Relaxed structures from a DFT study of the reaction B (second layer) + Ge (top layer) → B (top layer) + Ge (second layer) (direct exchange between the top two layers; the two bonded atoms swap places directly, with no adatom or vacancy to help) on clean Ge(001)-2×1

They can include metastable forms and reference structures, such as a clean host or a free molecule. Learned potentials proposed many of the starting structures, and made any amorphous part.

A slab (BGe111H32, net moment 1 μB), relaxed in r2SCAN+rVV10 with the first 64 atoms held:
144
Lattice="16.001 0 0 0 16.001 0 0 0 22.5" pbc="T T F"
H 2 0.829 6
H 6 0.829 6
H 10.001 0.829 6
H 14.001 0.829 6
H 2 3.171 6
H 6 3.171 6
H 10.001 3.171 6
H 14.001 3.171 6
H 2 4.829 6
H 6 4.829 6
H 10.001 4.829 6
H 14.001 4.829 6
H 2 7.171 6
H 6 7.171 6
H 10.001 7.171 6
H 14.001 7.171 6
H 2 8.83 6
H 6 8.83 6
H 10.001 8.83 6
H 14.001 8.83 6
H 2 11.172 6
H 6 11.172 6
H 10.001 11.172 6
H 14.001 11.172 6
H 2 12.83 6
H 6 12.83 6
H 10.001 12.83 6
H 14.001 12.83 6
H 2 15.172 6
H 6 15.172 6
H 10.001 15.172 6
H 14.001 15.172 6
Ge 2 2 7
Ge 6 2 7
Ge 10.001 2 7
Ge 14.001 2 7
Ge 2 6 7
Ge 6 6 7
Ge 10.001 6 7
Ge 14.001 6 7
Ge 2 10.001 7
Ge 6 10.001 7
Ge 10.001 10.001 7
Ge 14.001 10.001 7
Ge 2 14.001 7
Ge 6 14.001 7
Ge 10.001 14.001 7
Ge 14.001 14.001 7
Ge 0 2 8.414
Ge 4 2 8.414
Ge 8.001 2 8.414
Ge 12.001 2 8.414
Ge 0 6 8.414
Ge 4 6 8.414
Ge 8.001 6 8.414
Ge 12.001 6 8.414
Ge 0 10.001 8.414
Ge 4 10.001 8.414
Ge 8.001 10.001 8.414
Ge 12.001 10.001 8.414
Ge 0 14.001 8.414
Ge 4 14.001 8.414
Ge 8.001 14.001 8.414
Ge 12.001 14.001 8.414
Ge 12.06 -0.001 9.823
Ge 15.979 0 9.825
Ge 4.03 4.009 9.835
Ge 7.935 3.997 9.817
Ge 12.013 4.006 9.832
Ge 15.944 4.003 9.828
Ge 0.004 8 9.826
Ge 4.082 7.995 9.827
Ge 7.986 8.005 9.819
Ge 12.065 7.995 9.827
Ge 4.006 12.003 9.821
Ge 7.932 12.003 9.821
Ge 12.007 12 9.832
Ge 15.929 12 9.826
Ge 4.048 15.998 9.815
Ge 7.975 15.997 9.813
Ge 2.023 0.002 11.143
Ge 1.979 4.01 11.146
Ge 9.959 4.005 11.146
Ge 2.054 7.998 11.148
Ge 10.028 7.987 11.14
Ge 1.962 12.002 11.141
Ge 10.017 15.978 11.127
Ge 9.955 11.991 11.153
Ge 14.024 0 11.336
Ge 13.974 4.003 11.334
Ge 5.996 4.055 11.346
Ge 6.048 7.976 11.339
Ge 14.044 8.01 11.318
Ge 5.963 12.004 11.32
Ge 13.963 11.994 11.341
Ge 6.015 15.988 11.307
Ge 1.994 2.004 12.527
Ge 10.002 1.982 12.504
Ge 1.998 10.004 12.532
Ge 9.98 9.984 12.527
Ge 1.992 14.003 12.529
Ge 9.995 13.998 12.538
Ge 2.079 6.001 12.552
Ge 9.901 5.982 12.588
Ge 5.945 2.003 12.725
Ge 14.001 2.002 12.801
Ge 14.036 6.017 12.779
Ge 5.996 10 12.759
Ge 13.991 9.989 12.805
Ge 5.986 14.002 12.784
Ge 13.997 13.999 12.797
Ge 6.252 6.019 12.869
B 8.122 6.038 13.894
Ge 11.888 1.846 14.115
Ge 3.902 1.883 14.115
Ge 0.093 2.138 14.132
Ge 8.018 2.064 14.054
Ge 0.131 5.878 14.126
Ge 4.055 6.146 14.125
Ge 11.932 6.203 14.093
Ge 3.924 9.882 14.113
Ge 11.883 9.852 14.126
Ge 8.061 10.038 14.112
Ge 0.09 10.123 14.132
Ge 0.085 13.87 14.133
Ge 8.072 13.858 14.126
Ge 3.903 14.138 14.123
Ge 11.905 14.123 14.135
Ge 8.857 7.79 14.745
Ge 8.744 4.28 14.836
Ge 0.985 0.002 14.911
Ge 3.073 4.043 14.899
Ge 11.163 4.057 14.89
Ge 1.022 8.001 14.915
Ge 3.016 12.003 14.911
Ge 10.996 11.984 14.897
Ge 8.991 15.989 14.96
Ge 3.378 0.011 15.735
Ge 0.673 4.011 15.737
Ge 3.418 8.008 15.725
Ge 11.234 7.978 15.713
Ge 8.606 11.941 15.72
Ge 0.626 11.997 15.743
Ge 11.397 0 15.761

A slab (BGe111H32, net moment 1 μB), relaxed in r2SCAN+rVV10 with the first 64 atoms held:
144
Lattice="16.001 0 0 0 16.001 0 0 0 22.5" pbc="T T F"
H 2 0.829 6
H 6 0.829 6
H 10.001 0.829 6
H 14.001 0.829 6
H 2 3.171 6
H 6 3.171 6
H 10.001 3.171 6
H 14.001 3.171 6
H 2 4.829 6
H 6 4.829 6
H 10.001 4.829 6
H 14.001 4.829 6
H 2 7.171 6
H 6 7.171 6
H 10.001 7.171 6
H 14.001 7.171 6
H 2 8.83 6
H 6 8.83 6
H 10.001 8.83 6
H 14.001 8.83 6
H 2 11.172 6
H 6 11.172 6
H 10.001 11.172 6
H 14.001 11.172 6
H 2 12.83 6
H 6 12.83 6
H 10.001 12.83 6
H 14.001 12.83 6
H 2 15.172 6
H 6 15.172 6
H 10.001 15.172 6
H 14.001 15.172 6
Ge 2 2 7
Ge 6 2 7
Ge 10.001 2 7
Ge 14.001 2 7
Ge 2 6 7
Ge 6 6 7
Ge 10.001 6 7
Ge 14.001 6 7
Ge 2 10.001 7
Ge 6 10.001 7
Ge 10.001 10.001 7
Ge 14.001 10.001 7
Ge 2 14.001 7
Ge 6 14.001 7
Ge 10.001 14.001 7
Ge 14.001 14.001 7
Ge 0 2 8.414
Ge 4 2 8.414
Ge 8.001 2 8.414
Ge 12.001 2 8.414
Ge 0 6 8.414
Ge 4 6 8.414
Ge 8.001 6 8.414
Ge 12.001 6 8.414
Ge 0 10.001 8.414
Ge 4 10.001 8.414
Ge 8.001 10.001 8.414
Ge 12.001 10.001 8.414
Ge 0 14.001 8.414
Ge 4 14.001 8.414
Ge 8.001 14.001 8.414
Ge 12.001 14.001 8.414
Ge 4.026 0.002 9.833
Ge 15.944 0 9.821
Ge 4.055 3.999 9.816
Ge 7.976 3.999 9.818
Ge 12.052 4.004 9.82
Ge 15.983 4.002 9.828
Ge 4.02 7.997 9.831
Ge 7.95 8 9.819
Ge 12.028 8 9.822
Ge 15.939 8 9.825
Ge 4.056 12.002 9.821
Ge 7.985 12.004 9.822
Ge 12.054 12.001 9.831
Ge 15.977 12 9.83
Ge 7.935 15.999 9.822
Ge 12.016 15.999 9.824
Ge 1.974 -0.001 11.144
Ge 2.03 3.998 11.145
Ge 10.017 4.001 11.133
Ge 1.97 8 11.146
Ge 9.983 8.023 11.134
Ge 2.027 12.001 11.143
Ge 9.968 15.986 11.135
Ge 10.018 12.004 11.156
Ge 6.015 3.983 11.317
Ge 14.018 4.012 11.328
Ge 5.992 7.982 11.331
Ge 13.978 8.007 11.342
Ge 6.028 12.009 11.322
Ge 14.02 11.988 11.345
Ge 13.977 15.995 11.326
Ge 5.985 0.017 11.35
Ge 2.009 1.998 12.534
Ge 9.966 1.995 12.501
Ge 2.005 5.998 12.535
Ge 10.034 6.01 12.513
Ge 2 10.002 12.534
Ge 10.061 10.004 12.532
Ge 2.003 14 12.533
Ge 10.001 14.005 12.549
Ge 6.043 2.017 12.822
Ge 14.034 2.004 12.772
Ge 6.006 5.974 12.786
Ge 14 5.998 12.807
Ge 5.98 9.996 12.763
Ge 13.971 9.997 12.826
Ge 6.002 14.004 12.794
Ge 14.009 14 12.794
Ge 0.101 1.869 14.134
Ge 11.926 2.014 14.061
Ge 3.929 2.135 14.122
Ge 8.089 5.767 14.136
Ge 3.92 5.864 14.129
Ge 0.093 6.131 14.13
Ge 11.9 6.104 14.139
Ge 0.084 9.867 14.125
Ge 8.073 9.959 14.1
Ge 3.913 10.132 14.13
Ge 3.915 13.875 14.129
Ge 11.926 13.851 14.143
Ge 0.095 14.127 14.131
Ge 8.082 14.175 14.149
Ge 8.141 2.089 14.171
Ge 11.88 9.996 14.176
B 8.899 3.944 14.654
Ge 3.026 0.008 14.915
Ge 0.993 4.002 14.917
Ge 9.125 7.866 14.915
Ge 3.025 7.996 14.913
Ge 0.988 11.993 14.917
Ge 9.074 12.054 14.924
Ge 10.966 15.957 14.925
Ge 10.92 4.027 15.019
Ge 8.585 0.108 15.725
Ge 3.381 3.995 15.743
Ge 0.635 8.001 15.741
Ge 11.48 8.019 15.702
Ge 3.382 12.005 15.745
Ge 11.438 11.95 15.719
Ge 0.634 15.997 15.746

A slab (BGe111H32, net moment 1 μB), relaxed in r2SCAN+rVV10 with the first 64 atoms held:
144
Lattice="16.001 0 0 0 16.001 0 0 0 22.5" pbc="T T F"
H 2 0.829 6
H 6 0.829 6
H 10.001 0.829 6
H 14.001 0.829 6
H 2 3.171 6
H 6 3.171 6
H 10.001 3.171 6
H 14.001 3.171 6
H 2 4.829 6
H 6 4.829 6
H 10.001 4.829 6
H 14.001 4.829 6
H 2 7.171 6
H 6 7.171 6
H 10.001 7.171 6
H 14.001 7.171 6
H 2 8.83 6
H 6 8.83 6
H 10.001 8.83 6
H 14.001 8.83 6
H 2 11.172 6
H 6 11.172 6
H 10.001 11.172 6
H 14.001 11.172 6
H 2 12.83 6
H 6 12.83 6
H 10.001 12.83 6
H 14.001 12.83 6
H 2 15.172 6
H 6 15.172 6
H 10.001 15.172 6
H 14.001 15.172 6
Ge 2 2 7
Ge 6 2 7
Ge 10.001 2 7
Ge 14.001 2 7
Ge 2 6 7
Ge 6 6 7
Ge 10.001 6 7
Ge 14.001 6 7
Ge 2 10.001 7
Ge 6 10.001 7
Ge 10.001 10.001 7
Ge 14.001 10.001 7
Ge 2 14.001 7
Ge 6 14.001 7
Ge 10.001 14.001 7
Ge 14.001 14.001 7
Ge 0 2 8.414
Ge 4 2 8.414
Ge 8.001 2 8.414
Ge 12.001 2 8.414
Ge 0 6 8.414
Ge 4 6 8.414
Ge 8.001 6 8.414
Ge 12.001 6 8.414
Ge 0 10.001 8.414
Ge 4 10.001 8.414
Ge 8.001 10.001 8.414
Ge 12.001 10.001 8.414
Ge 0 14.001 8.414
Ge 4 14.001 8.414
Ge 8.001 14.001 8.414
Ge 12.001 14.001 8.414
Ge 12.007 -0.001 9.833
Ge 15.93 0 9.826
Ge -0.001 4.002 9.827
Ge 4.078 4.005 9.826
Ge 7.974 3.996 9.815
Ge 12.06 4.009 9.832
Ge 4.033 7.992 9.834
Ge 7.94 8.004 9.816
Ge 12.028 7.996 9.826
Ge 15.948 7.999 9.827
Ge 4.045 12.005 9.814
Ge 7.974 12.005 9.814
Ge 12.052 11.999 9.83
Ge 15.975 12.001 9.826
Ge 4.008 15.998 9.822
Ge 7.933 15.999 9.821
Ge 1.962 0 11.141
Ge 2.051 4.006 11.147
Ge 10.011 3.997 11.138
Ge 1.982 7.992 11.147
Ge 9.974 7.997 11.13
Ge 2.02 12.003 11.142
Ge 10.007 12.016 11.142
Ge 9.955 0.004 11.151
Ge 13.965 0.006 11.34
Ge 6.042 4.022 11.338
Ge 14.04 3.995 11.325
Ge 6 7.946 11.343
Ge 13.983 7.999 11.336
Ge 6.013 12.014 11.304
Ge 14.018 11.995 11.342
Ge 5.965 15.997 11.322
Ge 1.998 2 12.528
Ge 9.976 2.003 12.532
Ge 1.997 10.001 12.523
Ge 10.017 10 12.51
Ge 1.992 14.002 12.533
Ge 9.996 14.006 12.545
Ge 2.084 6.001 12.555
Ge 9.96 6.013 12.562
Ge 5.949 9.999 12.72
Ge 5.995 2 12.762
Ge 13.993 2.01 12.806
Ge 14.034 5.989 12.784
Ge 13.993 9.993 12.812
Ge 5.988 13.998 12.785
Ge 13.999 14.001 12.796
Ge 6.256 5.98 12.86
B 8.127 5.953 13.886
Ge 0.094 1.876 14.131
Ge 8.058 1.964 14.12
Ge 3.92 2.114 14.111
Ge 11.885 2.147 14.123
Ge 4.064 5.85 14.128
Ge 11.928 5.858 14.093
Ge 0.133 6.121 14.125
Ge 0.096 9.858 14.128
Ge 8.014 9.941 14.067
Ge 3.905 10.115 14.109
Ge 11.875 10.095 14.125
Ge 3.906 13.859 14.126
Ge 11.91 13.885 14.137
Ge 0.084 14.127 14.135
Ge 8.07 14.152 14.136
Ge 8.908 4.209 14.706
Ge 8.88 7.707 14.655
Ge 11 0.019 14.906
Ge 1.023 3.998 14.915
Ge 3.079 7.954 14.896
Ge 0.985 11.992 14.912
Ge 9.036 12.021 14.927
Ge 3.015 15.993 14.91
Ge 11.276 7.945 15.202
Ge 0.626 0.001 15.743
Ge 8.611 0.065 15.73
Ge 3.421 3.988 15.725
Ge 11.256 4.043 15.676
Ge 0.682 7.988 15.733
Ge 3.38 11.983 15.735
Ge 11.413 11.982 15.727

A slab (BGe111H32, net moment 1 μB), relaxed in r2SCAN+rVV10 with the first 64 atoms held:
144
Lattice="16.001 0 0 0 16.001 0 0 0 22.5" pbc="T T F"
H 2 0.829 6
H 6 0.829 6
H 10.001 0.829 6
H 14.001 0.829 6
H 2 3.171 6
H 6 3.171 6
H 10.001 3.171 6
H 14.001 3.171 6
H 2 4.829 6
H 6 4.829 6
H 10.001 4.829 6
H 14.001 4.829 6
H 2 7.171 6
H 6 7.171 6
H 10.001 7.171 6
H 14.001 7.171 6
H 2 8.83 6
H 6 8.83 6
H 10.001 8.83 6
H 14.001 8.83 6
H 2 11.172 6
H 6 11.172 6
H 10.001 11.172 6
H 14.001 11.172 6
H 2 12.83 6
H 6 12.83 6
H 10.001 12.83 6
H 14.001 12.83 6
H 2 15.172 6
H 6 15.172 6
H 10.001 15.172 6
H 14.001 15.172 6
Ge 2 2 7
Ge 6 2 7
Ge 10.001 2 7
Ge 14.001 2 7
Ge 2 6 7
Ge 6 6 7
Ge 10.001 6 7
Ge 14.001 6 7
Ge 2 10.001 7
Ge 6 10.001 7
Ge 10.001 10.001 7
Ge 14.001 10.001 7
Ge 2 14.001 7
Ge 6 14.001 7
Ge 10.001 14.001 7
Ge 14.001 14.001 7
Ge 0 2 8.414
Ge 4 2 8.414
Ge 8.001 2 8.414
Ge 12.001 2 8.414
Ge 0 6 8.414
Ge 4 6 8.414
Ge 8.001 6 8.414
Ge 12.001 6 8.414
Ge 0 10.001 8.414
Ge 4 10.001 8.414
Ge 8.001 10.001 8.414
Ge 12.001 10.001 8.414
Ge 0 14.001 8.414
Ge 4 14.001 8.414
Ge 8.001 14.001 8.414
Ge 12.001 14.001 8.414
Ge 4.019 0 9.828
Ge 7.942 0 9.826
Ge 12.012 0 9.829
Ge 15.94 0 9.823
Ge 4.065 4.002 9.825
Ge 7.977 3.997 9.815
Ge 12.064 4.001 9.824
Ge 15.984 4.003 9.828
Ge 4.009 8 9.821
Ge 7.945 8 9.822
Ge 12.019 8 9.822
Ge 15.936 8 9.826
Ge 4.064 11.999 9.825
Ge 7.978 12.005 9.816
Ge 12.063 11.999 9.824
Ge 15.984 12 9.828
Ge 1.97 0.002 11.144
Ge 2.033 4.004 11.144
Ge 10.019 3.978 11.123
Ge 1.967 8.001 11.146
Ge 9.977 8 11.143
Ge 2.033 12.003 11.144
Ge 10.019 12.023 11.125
Ge 9.968 -0.001 11.156
Ge 5.98 -0.001 11.336
Ge 13.974 0 11.33
Ge 6.034 4.004 11.334
Ge 14.027 4.007 11.339
Ge 5.97 7.999 11.315
Ge 13.971 8.001 11.338
Ge 6.034 11.994 11.334
Ge 14.027 11.993 11.339
Ge 2.003 2.003 12.531
Ge 10.006 2.001 12.535
Ge 2.006 6.002 12.538
Ge 10.035 5.978 12.509
Ge 2.007 10.003 12.533
Ge 10.034 10.021 12.508
Ge 2.004 14.003 12.535
Ge 10.007 14 12.538
Ge 6.007 2.005 12.795
Ge 14.007 2.001 12.791
Ge 6.012 6.015 12.788
Ge 13.997 6.006 12.811
Ge 6.011 9.984 12.788
Ge 13.998 9.995 12.813
Ge 6.008 13.993 12.793
Ge 14.006 14 12.79
Ge 0.093 1.87 14.129
Ge 8.099 1.912 14.132
Ge 3.916 2.127 14.125
Ge 11.92 2.131 14.126
Ge 3.925 5.869 14.128
Ge 11.895 5.888 14.135
Ge 0.093 6.129 14.133
Ge 8.099 6.192 14.131
Ge 8.099 9.807 14.131
Ge 0.096 9.867 14.131
Ge 3.922 10.124 14.124
Ge 11.894 10.116 14.135
Ge 3.92 13.866 14.129
Ge 11.922 13.871 14.129
Ge 0.092 14.127 14.13
Ge 8.098 14.088 14.134
B 8.944 7.999 14.652
Ge 11.019 0 14.901
Ge 0.991 4 14.918
Ge 9.04 4.059 14.923
Ge 3.023 7.996 14.915
Ge 9.039 11.94 14.925
Ge 0.992 11.997 14.916
Ge 3.02 15.996 14.913
Ge 10.966 8.002 14.965
Ge 0.629 -0.002 15.742
Ge 8.634 -0.001 15.732
Ge 3.385 3.997 15.74
Ge 11.422 4.012 15.741
Ge 0.636 7.998 15.745
Ge 3.386 11.995 15.741
Ge 11.421 11.99 15.742
